Relaxed structures from a DFT study of Li on Zn's site next to W on In's site in InGaZnO4 (P2/m)

They can include metastable forms and reference structures, such as a clean host or a free molecule. Learned potentials proposed many of the starting structures, and made any amorphous part.

A periodic cell (Ga24In23LiO96WZn23, net moment 2 μB), relaxed in DD-r2SCAN (24.7% exact exchange):
168
Lattice="-9.4467 3.2725 -8.5453 -1.9887 -9.8174 8.5453 -7.7065 6.545 8.5453" pbc="T T T"
O -11.39 4.918 -5.385
O -8.551 3.28 -5.266
In -10.451 -0.002 -4.349
In -7.587 1.632 -4.287
In -10.447 3.268 -4.284
O -6.618 -0.001 -3.269
O -12.331 3.274 -3.27
O -9.511 -1.626 -3.167
O -9.504 1.627 -3.172
Zn -12.365 0.001 -1.317
Zn -6.654 0.007 -1.294
Ga -9.501 1.638 -1.253
Zn -12.371 3.275 -1.303
Zn -6.652 3.269 -1.306
Zn -12.371 6.544 -1.298
Ga -9.503 -1.629 -1.24
Ga -3.773 1.617 -1.227
Ga -9.494 4.91 -1.228
Ga -15.229 8.16 -1.215
O -4.682 -0.016 -1.061
O -10.398 -3.267 -1.03
O -10.399 0.009 -1.011
O -10.4 3.27 -1.029
O -7.675 -1.626 -0.914
O -13.38 1.636 -0.91
O -7.678 1.643 -0.909
O -13.383 4.907 -0.901
O -9.489 -4.91 0.914
O -9.49 -1.633 0.936
O -3.798 -1.639 0.939
O -3.765 1.626 0.91
O -15.198 4.898 0.944
O -9.486 4.911 0.906
O -15.199 8.194 0.934
O -12.473 -3.28 1.019
O -6.758 -3.267 1.026
O -12.469 -0.004 1.041
O -6.759 0.016 1.044
O -1.028 0.006 1.046
O -9.493 1.653 0.961
O -12.457 3.27 1.056
O -6.758 3.278 1.064
O -12.456 6.544 1.057
Ga -7.657 -4.906 1.224
Ga -1.941 -1.653 1.175
Ga -13.371 -1.64 1.222
Ga -7.659 -1.628 1.229
Ga -13.368 1.634 1.227
Ga -13.37 4.907 1.233
Zn -16.241 6.546 1.241
Zn -10.505 -6.545 1.307
Zn -10.503 -3.272 1.298
Zn -4.793 -3.271 1.317
Zn -10.501 0.006 1.3
Zn -4.789 -0.004 1.315
Ga -7.667 1.645 1.252
Zn -10.5 3.284 1.298
O -1.956 -1.616 3.146
O -7.656 -4.907 3.156
O -13.367 -1.638 3.155
O -7.652 -1.63 3.163
O -13.363 1.644 3.164
O -7.677 1.653 3.197
O -13.37 4.906 3.171
O -7.73 4.903 3.204
O -13.357 8.175 3.158
O -10.541 -3.268 3.274
O -4.833 -3.28 3.288
O -10.532 0.03 3.282
O -4.834 0.006 3.286
O -16.264 3.261 3.281
O -4.829 3.272 3.282
O -10.52 3.406 3.308
O -10.509 6.415 3.318
O -16.245 6.546 3.255
In -6.714 -6.546 4.27
In -9.571 -4.908 4.275
In -3.85 -4.918 4.27
In -12.427 -3.274 4.277
In -6.713 -3.274 4.282
In -15.278 -1.637 4.273
In -9.568 -1.628 4.265
In -3.85 -1.638 4.267
In -12.424 0.003 4.27
In -6.711 -0.002 4.295
In -15.29 1.637 4.279
In -9.563 1.647 4.314
In -3.854 1.636 4.282
In -12.448 3.276 4.293
In -6.699 3.27 4.32
In -15.305 4.913 4.264
W -9.557 4.886 4.306
In -12.446 6.539 4.283
O -8.64 3.404 5.24
O -8.599 -6.552 5.267
O -2.89 -6.57 5.279
O -14.316 -3.271 5.275
O -8.603 -3.268 5.271
O -2.874 -3.278 5.26
O -14.311 0.004 5.27
O -8.602 0.005 5.287
O -14.33 3.282 5.277
O -5.75 -8.203 5.372
O -11.487 -4.91 5.39
O -5.771 -4.919 5.393
O -11.48 -1.631 5.384
O -5.767 -1.641 5.401
O -17.217 1.633 5.388
O -5.768 1.633 5.403
O -11.464 1.655 5.374
O -11.399 4.908 5.362
Zn -8.642 -3.271 7.242
Zn -14.353 -0.001 7.248
Zn -2.923 -6.554 7.254
Ga -5.771 -4.918 7.322
Ga -11.486 -1.632 7.313
Ga -5.77 -1.634 7.33
Zn -8.648 0.026 7.269
Ga -17.211 1.632 7.323
Ga -11.459 1.649 7.329
Ga -5.784 1.655 7.343
Zn -14.359 3.279 7.257
Li -8.65 3.282 7.268
Ga -11.454 4.898 7.332
Zn -8.649 6.489 7.274
O -6.671 -6.563 7.508
O -12.387 -3.268 7.513
O -6.676 -3.278 7.527
O -18.117 -0.005 7.492
O -12.38 0.005 7.507
O -6.672 -0.001 7.528
O -12.389 3.279 7.477
O -6.667 3.272 7.526
O -3.929 -8.205 7.598
O -9.649 -4.911 7.626
O -3.937 -4.907 7.623
O -15.372 -1.638 7.633
O -9.659 -1.643 7.645
O -15.376 1.636 7.619
O -9.653 1.64 7.653
O -9.659 4.895 7.684
O -5.758 -4.923 9.465
O -11.487 -1.646 9.498
O -5.753 -1.643 9.475
O -11.497 1.644 9.472
O -8.749 -3.287 9.616
O -14.457 0.005 9.576
O -8.745 -0.021 9.604
Ga -9.644 1.642 9.716
O -8.746 3.265 9.673
Ga -3.923 -8.19 9.778
Ga -9.656 -4.913 9.79
Zn -6.771 -3.28 9.841
Ga -15.359 -1.634 9.767
Ga -9.653 -1.646 9.781
Zn -12.491 0.007 9.844
Zn -6.778 -0.005 9.849
Zn -6.772 -6.557 9.853
Zn -12.488 -3.283 9.852
O -9.672 -1.669 11.73
O -9.666 1.606 11.694
O -6.805 -3.277 11.818
O -12.533 -0.023 11.823
In -8.682 -3.278 12.823
In -11.563 -1.645 12.824
In -8.71 0.002 12.812
O -10.625 -3.398 13.794
O -7.744 -4.903 13.932

A periodic cell (Ga24In23LiO96WZn23, charge +2), relaxed in r2SCAN:
168
Lattice="-9.5138 3.2959 -8.5977 -2.0024 -9.8877 8.5977 -7.7605 6.5918 8.5977" pbc="T T T"
O -11.458 4.955 -5.434
O -8.572 3.323 -5.308
In -10.458 -0.005 -4.298
In -7.625 1.645 -4.321
In -10.463 3.315 -4.263
O -12.43 3.224 -3.403
O -6.611 0.011 -3.311
O -9.575 -1.651 -3.187
O -9.511 1.641 -3.156
Zn -12.508 0.035 -1.45
Zn -6.685 0.008 -1.35
Zn -12.482 3.261 -1.41
Ga -9.599 -1.632 -1.255
Zn -6.7 3.291 -1.307
Zn -12.462 6.595 -1.288
Ga -9.567 1.639 -1.222
Ga -3.812 1.641 -1.221
Ga -9.578 4.944 -1.209
Ga -15.327 8.253 -1.212
O -10.546 0 -1.097
O -10.504 3.292 -1.071
O -10.483 -3.285 -1.009
O -7.747 -1.608 -0.96
O -4.702 -0.055 -0.958
O -13.525 1.639 -1.002
O -13.462 4.92 -0.95
O -7.699 1.634 -0.911
O -6.781 -3.276 0.927
O -9.565 1.631 0.883
O -3.814 1.643 0.919
O -15.32 4.919 0.873
O -9.554 4.931 0.911
O -15.32 8.246 0.922
O -9.532 -4.922 0.978
O -12.556 -3.257 1.006
O -9.548 -1.62 0.959
O -12.576 -0.013 1.003
O -1.019 0.029 0.983
O -12.562 3.264 1.011
O -6.788 3.29 1.022
O -12.566 6.592 1.033
Li -4.804 -3.273 1.128
Ga -7.692 -1.677 1.111
O -6.811 -0.026 1.105
Ga -7.678 -4.884 1.167
Ga -1.913 -1.645 1.198
Ga -13.464 1.636 1.246
Ga -7.713 1.638 1.227
Ga -13.463 4.923 1.188
Zn -10.568 -6.575 1.304
Zn -10.566 -3.28 1.303
Ga -13.454 -1.637 1.315
Zn -10.605 0.007 1.311
Zn -4.819 -0.042 1.272
Zn -10.591 3.282 1.271
Zn -16.323 6.585 1.298
O -3.746 -1.668 1.51
O -1.658 -1.638 3.146
O -13.475 4.929 3.132
O -7.617 -4.732 3.226
O -7.607 -1.881 3.214
O -13.463 -1.642 3.216
O -13.477 1.627 3.176
O -7.741 1.661 3.179
O -7.696 4.944 3.169
O -10.591 6.631 3.248
O -13.465 8.277 3.151
O -10.588 -3.28 3.318
O -5.177 -3.333 3.304
O -10.627 0.005 3.3
O -4.961 0.009 3.335
O -16.358 3.292 3.302
O -10.614 3.291 3.254
O -4.861 3.291 3.311
O -16.323 6.566 3.278
In -3.708 -1.623 3.79
In -12.525 3.284 4.248
In -9.625 4.95 4.228
In -12.517 6.603 4.188
In -6.771 -6.603 4.309
In -3.827 -4.956 4.273
In -9.644 -4.937 4.304
In -12.531 -3.296 4.318
W -6.733 -3.25 4.285
In -15.408 -1.649 4.328
In -9.691 -1.642 4.327
In -6.786 0.062 4.322
In -15.398 1.647 4.322
In -3.88 1.644 4.321
In -9.663 1.668 4.318
In -6.768 3.312 4.328
In -15.371 4.936 4.312
In -12.522 0.017 4.353
O -3.012 -3.205 5.098
O -8.642 -6.559 5.286
O -2.896 -6.585 5.305
O -14.425 -3.303 5.33
O -8.507 -3.312 5.278
O -14.433 -0.001 5.317
O -8.652 -0.049 5.269
O -14.397 3.299 5.327
O -8.684 3.319 5.321
O -11.564 4.969 5.311
O -5.825 -8.253 5.425
O -11.55 -4.916 5.436
O -6.032 -4.719 5.387
O -6.109 -1.913 5.424
O -11.574 -1.653 5.444
O -17.336 1.656 5.422
O -11.575 1.678 5.443
O -5.817 1.656 5.436
Ga -11.583 4.946 7.166
Zn -2.953 -6.568 7.301
Zn -8.717 -3.301 7.319
Zn -14.458 0.014 7.288
Zn -8.704 -0.01 7.297
Zn -14.432 3.309 7.32
Zn -8.71 3.311 7.311
Zn -8.713 6.597 7.315
Ga -5.837 -4.928 7.444
Ga -11.583 -1.625 7.396
Ga -5.812 1.647 7.381
Ga -17.336 1.658 7.355
Ga -11.571 1.685 7.427
O -6.718 -6.582 7.503
O -3.997 -4.908 7.467
Ga -5.855 -1.674 7.485
O -6.724 -0.025 7.472
O -9.72 -4.948 7.646
O -12.484 -3.286 7.592
O -9.725 -1.657 7.635
O -18.243 0.018 7.576
O -12.496 0.025 7.553
O -9.706 1.637 7.634
O -6.721 3.305 7.552
O -12.441 3.372 7.594
O -3.972 -8.219 7.667
O -6.769 -3.309 7.676
O -15.471 -1.628 7.698
O -15.492 1.647 7.656
O -9.823 4.958 7.742
O -5.765 -4.97 9.515
O -11.563 -1.601 9.521
O -5.802 -1.638 9.528
O -11.546 1.67 9.512
O -8.821 -3.293 9.632
O -8.787 -0.008 9.614
O -8.773 3.284 9.572
O -14.558 0.046 9.696
Ga -3.954 -8.227 9.819
Ga -9.709 -4.952 9.829
Ga -15.469 -1.624 9.799
Ga -9.719 -1.641 9.845
Ga -9.716 1.653 9.799
Zn -6.824 -6.607 9.943
Zn -12.575 -3.279 9.862
Zn -6.836 -3.31 9.93
Zn -6.829 0.01 9.941
Zn -12.574 0.068 9.913
O -9.726 -1.646 11.781
O -9.698 1.655 11.753
O -6.863 -3.3 11.892
O -12.644 0.07 11.946
In -8.767 -3.293 12.913
In -11.64 -1.652 12.928
In -8.754 -0.005 12.878
O -10.68 -3.317 13.925
O -7.813 -4.931 14.039

A periodic cell (Ga24In23LiO96WZn23, charge +1, net moment 1 μB), relaxed in r2SCAN:
168
Lattice="-9.5138 3.2959 -8.5977 -2.0024 -9.8877 8.5977 -7.7605 6.5918 8.5977" pbc="T T T"
O -11.475 4.948 -5.419
O -8.611 3.298 -5.305
In -10.522 0 -4.357
In -7.637 1.643 -4.315
In -10.519 3.291 -4.306
O -6.65 0.001 -3.284
O -12.417 3.3 -3.279
O -9.57 -1.633 -3.171
O -9.562 1.639 -3.186
Zn -12.456 0.005 -1.309
Zn -6.7 0.017 -1.299
Ga -9.569 1.651 -1.259
Zn -12.461 3.299 -1.306
Zn -6.697 3.294 -1.329
Zn -12.459 6.592 -1.314
Ga -9.564 -1.64 -1.23
Ga -3.798 1.617 -1.236
Ga -9.566 4.941 -1.239
Ga -15.346 8.212 -1.215
O -4.718 -0.025 -1.089
O -10.474 -3.29 -1.029
O -10.474 0.014 -0.999
O -10.481 3.288 -1.029
O -7.714 -1.626 -0.911
O -13.477 1.655 -0.905
O -7.729 1.666 -0.894
O -13.474 4.947 -0.899
O -9.555 -4.952 0.91
O -9.553 -1.651 0.934
O -3.829 -1.648 0.942
O -3.796 1.626 0.907
O -9.569 4.939 0.893
O -15.311 8.249 0.932
O -12.559 -3.307 1.014
O -6.791 -3.284 1.023
O -12.559 -0.005 1.035
O -1.026 0.011 1.049
O -9.565 1.667 0.995
O -15.302 4.936 0.958
O -6.803 0.034 1.07
O -12.54 3.294 1.074
O -6.806 3.316 1.109
O -12.531 6.594 1.076
Ga -7.705 -4.937 1.22
Ga -13.469 -1.655 1.218
Ga -1.948 -1.661 1.203
Ga -7.707 -1.633 1.237
Ga -13.468 1.644 1.226
Ga -13.456 4.945 1.233
Zn -10.574 -6.592 1.318
Zn -10.576 -3.3 1.297
Zn -4.826 -3.295 1.343
Zn -10.581 -0.004 1.284
Zn -4.827 -0.001 1.342
Ga -7.724 1.671 1.254
Zn -10.58 3.307 1.301
Zn -16.35 6.591 1.266
O -7.707 -4.939 3.164
O -13.469 -1.656 3.164
O -7.705 -1.635 3.184
O -1.97 -1.63 3.168
O -13.462 1.65 3.178
O -7.747 1.71 3.248
O -13.43 4.95 3.203
O -7.881 4.971 3.236
O -13.441 8.231 3.168
O -10.618 -3.301 3.279
O -4.864 -3.299 3.314
O -10.623 0.001 3.276
O -4.874 0.007 3.315
O -16.374 3.29 3.3
O -4.858 3.295 3.286
O -10.571 3.442 3.338
O -10.493 6.376 3.329
O -16.357 6.59 3.277
In -6.759 -6.588 4.284
In -9.637 -4.946 4.29
In -3.876 -4.946 4.31
In -12.516 -3.301 4.296
In -6.761 -3.297 4.312
In -9.639 -1.653 4.284
In -15.386 -1.65 4.291
In -3.879 -1.648 4.313
In -12.523 -0.011 4.289
In -6.762 -0.004 4.34
In -15.398 1.649 4.307
In -9.66 1.619 4.295
In -3.879 1.646 4.312
In -12.538 3.284 4.31
In -6.73 3.295 4.323
In -15.409 4.95 4.303
In -12.53 6.59 4.291
W -9.623 4.916 4.374
O -8.654 -6.602 5.297
O -2.904 -6.609 5.325
O -14.42 -3.293 5.309
O -8.668 -3.297 5.307
O -2.89 -3.296 5.312
O -14.418 0 5.309
O -8.677 0.009 5.321
O -14.422 3.309 5.317
O -8.788 3.511 5.277
O -5.777 -8.295 5.377
O -5.814 -4.959 5.43
O -11.565 -4.947 5.425
O -5.813 -1.653 5.448
O -11.562 -1.648 5.414
O -17.337 1.647 5.426
O -11.536 1.663 5.395
O -5.821 1.659 5.439
O -11.374 4.935 5.398
Zn -2.941 -6.596 7.31
Zn -8.706 -3.295 7.282
Zn -14.454 0 7.297
Zn -8.715 0.023 7.316
Zn -14.452 3.311 7.309
Ga -5.817 -4.957 7.372
Ga -11.567 -1.642 7.351
Ga -5.819 -1.645 7.39
Ga -17.328 1.645 7.377
Ga -11.535 1.662 7.375
Ga -5.827 1.669 7.397
Ga -11.524 4.935 7.433
Zn -8.705 6.542 7.351
O -6.725 -6.625 7.548
O -18.248 -0.008 7.525
O -12.467 3.31 7.493
Li -8.708 3.302 7.452
O -3.955 -8.263 7.634
O -12.481 -3.289 7.566
O -6.737 -3.304 7.583
O -12.467 0.007 7.553
O -6.73 0.006 7.58
O -6.732 3.293 7.568
O -9.712 -4.95 7.684
O -3.966 -4.942 7.672
O -15.485 -1.653 7.673
O -9.727 -1.66 7.701
O -15.474 1.655 7.667
O -9.714 1.652 7.697
O -9.711 4.933 7.75
O -5.808 -4.963 9.512
O -5.805 -1.655 9.532
O -11.581 1.666 9.523
O -11.575 -1.657 9.57
O -14.551 0.005 9.621
O -8.815 -3.314 9.697
O -8.806 -0.023 9.669
O -8.799 3.286 9.71
Ga -3.951 -8.248 9.84
Ga -9.739 -4.942 9.819
Ga -9.724 -1.658 9.841
Ga -15.465 -1.643 9.813
Ga -9.713 1.651 9.787
Zn -6.817 -6.611 9.898
Zn -12.572 -3.308 9.875
Zn -6.823 -3.308 9.896
Zn -12.577 0.014 9.897
Zn -6.828 -0.002 9.911
O -9.744 -1.681 11.814
O -9.733 1.625 11.77
O -6.859 -3.304 11.885
O -12.615 -0.019 11.887
In -8.741 -3.287 12.908
In -11.632 -1.635 12.904
In -8.764 0.013 12.901
O -10.734 -3.44 13.893
O -7.836 -4.953 14.002

A periodic cell (Ga24In23LiO96WZn23, net moment 2 μB), relaxed in r2SCAN:
168
Lattice="-9.5138 3.2959 -8.5977 -2.0024 -9.8877 8.5977 -7.7605 6.5918 8.5977" pbc="T T T"
O -11.47 4.952 -5.421
O -8.611 3.303 -5.305
In -10.525 -0.002 -4.372
In -7.641 1.644 -4.312
In -10.52 3.292 -4.309
O -6.667 -0.001 -3.281
O -12.419 3.297 -3.283
O -9.579 -1.638 -3.181
O -9.57 1.638 -3.187
Zn -12.454 0.002 -1.32
Zn -6.701 0.008 -1.298
Ga -9.57 1.651 -1.254
Zn -12.459 3.3 -1.307
Zn -6.699 3.293 -1.312
Zn -12.457 6.59 -1.303
Ga -9.571 -1.641 -1.242
Ga -3.8 1.627 -1.23
Ga -9.561 4.946 -1.232
Ga -15.336 8.217 -1.218
O -4.72 -0.018 -1.067
O -10.477 -3.291 -1.03
O -10.478 0.009 -1.009
O -10.479 3.295 -1.032
O -7.725 -1.637 -0.917
O -13.473 1.649 -0.913
O -7.729 1.657 -0.909
O -13.474 4.944 -0.903
O -9.559 -4.948 0.917
O -3.828 -1.651 0.942
O -9.559 -1.645 0.937
O -3.795 1.635 0.912
O -15.309 4.934 0.945
O -9.557 4.947 0.905
O -15.309 8.252 0.935
O -12.556 -3.305 1.018
O -6.799 -3.29 1.025
O -12.553 -0.004 1.04
O -6.8 0.017 1.045
O -1.029 0.004 1.049
O -9.564 1.667 0.963
O -12.539 3.294 1.059
O -6.801 3.304 1.07
O -12.537 6.591 1.062
Ga -7.709 -4.942 1.226
Ga -13.464 -1.652 1.225
Ga -1.954 -1.665 1.183
Ga -7.711 -1.64 1.232
Ga -13.461 1.646 1.231
Ga -13.464 4.942 1.236
Zn -16.356 6.593 1.248
Zn -10.579 -6.594 1.312
Zn -10.576 -3.297 1.302
Zn -4.826 -3.295 1.324
Zn -10.575 0.006 1.303
Zn -4.822 -0.006 1.321
Ga -7.721 1.658 1.253
Zn -10.574 3.31 1.305
O -7.71 -4.941 3.171
O -13.46 -1.65 3.17
O -7.706 -1.641 3.179
O -1.971 -1.628 3.164
O -13.459 1.655 3.179
O -7.735 1.664 3.213
O -13.471 4.941 3.186
O -7.795 4.939 3.226
O -13.454 8.235 3.174
O -10.615 -3.291 3.286
O -4.867 -3.304 3.303
O -10.606 0.031 3.292
O -4.868 0.005 3.3
O -16.381 3.285 3.294
O -4.859 3.295 3.293
O -10.592 3.443 3.323
O -10.579 6.45 3.335
O -16.36 6.593 3.269
In -6.761 -6.593 4.295
In -3.878 -4.954 4.3
In -9.638 -4.942 4.3
In -12.513 -3.297 4.302
In -6.761 -3.297 4.308
In -3.878 -1.65 4.296
In -15.384 -1.649 4.298
In -9.636 -1.639 4.29
In -12.511 0.003 4.295
In -6.759 -0.002 4.322
In -15.398 1.649 4.305
In -3.88 1.647 4.308
In -9.631 1.66 4.336
In -12.538 3.3 4.318
In -6.743 3.294 4.343
In -15.414 4.948 4.291
W -9.623 4.92 4.333
In -12.535 6.585 4.308
O -8.659 -6.598 5.306
O -2.911 -6.619 5.32
O -14.415 -3.295 5.314
O -8.665 -3.291 5.31
O -2.894 -3.302 5.301
O -14.41 0.004 5.31
O -8.664 0.006 5.327
O -14.433 3.305 5.318
O -8.705 3.442 5.276
O -5.787 -8.26 5.408
O -5.812 -4.954 5.43
O -11.566 -4.945 5.425
O -5.808 -1.653 5.438
O -11.559 -1.643 5.419
O -17.337 1.645 5.425
O -5.807 1.644 5.439
O -11.54 1.667 5.408
O -11.467 4.943 5.392
Zn -2.944 -6.602 7.303
Zn -8.704 -3.295 7.289
Zn -14.454 -0.001 7.295
Zn -8.712 0.026 7.316
Zn -14.459 3.303 7.305
Li -8.709 3.307 7.316
Zn -8.711 6.533 7.32
Ga -5.814 -4.954 7.372
Ga -11.568 -1.644 7.362
Ga -5.813 -1.645 7.38
Ga -17.333 1.642 7.372
Ga -11.538 1.661 7.377
Ga -5.825 1.668 7.392
Ga -11.533 4.934 7.378
O -18.251 -0.007 7.541
O -12.478 3.303 7.52
O -3.952 -8.266 7.648
O -6.724 -6.611 7.562
O -12.48 -3.291 7.562
O -6.729 -3.301 7.58
O -12.471 0.006 7.557
O -6.726 0.001 7.579
O -6.723 3.296 7.573
O -9.712 -4.946 7.677
O -3.962 -4.943 7.672
O -15.475 -1.65 7.685
O -9.724 -1.656 7.696
O -15.481 1.648 7.669
O -9.715 1.655 7.699
O -9.722 4.928 7.734
O -5.801 -4.958 9.519
O -5.797 -1.654 9.529
O -11.58 1.658 9.526
O -11.573 -1.659 9.554
O -14.552 0.005 9.63
O -8.806 -3.312 9.675
O -8.803 -0.022 9.659
O -8.803 3.288 9.728
Ga -3.948 -8.251 9.834
Ga -9.725 -4.947 9.848
Ga -9.721 -1.658 9.838
Ga -15.465 -1.646 9.823
Ga -9.71 1.654 9.775
Zn -6.819 -6.606 9.908
Zn -12.575 -3.307 9.913
Zn -6.818 -3.304 9.898
Zn -12.577 0.008 9.901
Zn -6.826 -0.004 9.906
O -9.743 -1.68 11.8
O -9.736 1.617 11.764
O -6.851 -3.3 11.882
O -12.62 -0.023 11.888
In -8.741 -3.302 12.902
In -11.645 -1.659 12.902
In -8.772 0.002 12.893
O -10.703 -3.434 13.883
O -7.792 -4.938 14.021
